Relaxed crystal structures

Sm2O3 (C2/m), relaxed in PBE:
{"group": "C2/m", "cell": {"a": 14.394, "b": 3.627, "c": 8.914, "beta": 100.28}, "sites": [["Sm", "4i", 0.1347, 0, 0.4887], ["Sm", "4i", 0.1912, 0, 0.1377], ["Sm", "4i", 0.4674, 0, 0.1872], ["O", "2a", 0, 0, 0], ["O", "4i", 0.0276, 0, 0.6563], ["O", "4i", 0.2955, 0, 0.3758], ["O", "4i", 0.3249, 0, 0.0285], ["O", "4i", 0.3714, 0, 0.7166]]}

Sm2O3 (P-3m1), relaxed in PBE:
{"group": "P-3m1", "cell": {"a": 3.794, "c": 6.01}, "sites": [["Sm", "2d", "1/3", "2/3", 0.2494], ["O", "2d", "1/3", "2/3", 0.6449], ["O", "1a", 0, 0, 0]]}

SmGaO3 (Pnma), relaxed in PBE:
{"group": "Pnma", "cell": {"a": 5.626, "b": 7.734, "c": 5.401}, "sites": [["Sm", "4c", 0.0607, 0.25, 0.984], ["Ga", "4b", 0, 0, 0.5], ["O", "4c", 0.4717, 0.25, 0.0961], ["O", "8d", 0.2986, 0.0504, 0.702]]}

SmLuO3 (Pnma), relaxed in PBE:
{"group": "Pnma", "cell": {"a": 6.049, "b": 3.351, "c": 13.034}, "sites": [["Sm", "4c", 0.178, 0.25, 0.1949], ["Lu", "4c", 0.7611, 0.25, 0.5517], ["O", "4c", 0.0298, 0.25, 0.3947], ["O", "4c", 0.86, 0.25, 0.9422], ["O", "4c", 0.1296, 0.25, 0.7851]]}

SmLuO3 (Cm), relaxed in PBE:
{"group": "Cm", "cell": {"a": 14.304, "b": 3.501, "c": 8.711, "beta": 101.42}, "sites": [["Sm", "2a", 0.1347, 0, 0.4887], ["Sm", "2a", 0.866, 0, 0.5145], ["Sm", "2a", 0.1899, 0, 0.1309], ["Lu", "2a", 0.8087, 0, 0.8629], ["Lu", "2a", 0.4691, 0, 0.1813], ["Lu", "2a", 0.5292, 0, 0.8185], ["O", "2a", 0.0037, 0, 0.0007], ["O", "2a", 0.0304, 0, 0.6655], ["O", "2a", 0.9679, 0, 0.3324], ["O", "2a", 0.2892, 0, 0.3781], ["O", "2a", 0.7134, 0, 0.6253], ["O", "2a", 0.3288, 0, 0.027], ["O", "2a", 0.6749, 0, 0.9541], ["O", "2a", 0.3746, 0, 0.7279], ["O", "2a", 0.6235, 0, 0.2762]]}

SmLuO3 (Cmcm), relaxed in PBE:
{"group": "Cmcm", "cell": {"a": 3.299, "b": 10.772, "c": 7.748}, "sites": [["Sm", "4c", 0, 0.2571, 0.25], ["Lu", "4a", 0, 0, 0], ["O", "4c", 0, 0.9054, 0.25], ["O", "8f", 0, 0.6376, 0.0646]]}

SmLuO3 (P21/m), relaxed in PBE:
{"group": "P2_1/m", "cell": {"a": 6.368, "b": 3.729, "c": 5.904, "beta": 90.59}, "sites": [["Sm", "2e", 0.5881, 0.25, 0.248], ["Lu", "2e", 0.9262, 0.25, 0.7472], ["O", "2e", 0.2376, 0.25, 0.9859], ["O", "2e", 0.5954, 0.25, 0.6502], ["O", "2e", 0.9307, 0.25, 0.3578]]}

SmAlO3 (Pnma), relaxed in PBE:
{"group": "Pnma", "cell": {"a": 5.36, "b": 7.542, "c": 5.319}, "sites": [["Sm", "4c", 0.0359, 0.25, 0.9911], ["Al", "4b", 0, 0, 0.5], ["O", "4c", 0.4864, 0.25, 0.072], ["O", "8d", 0.2813, 0.0386, 0.7196]]}
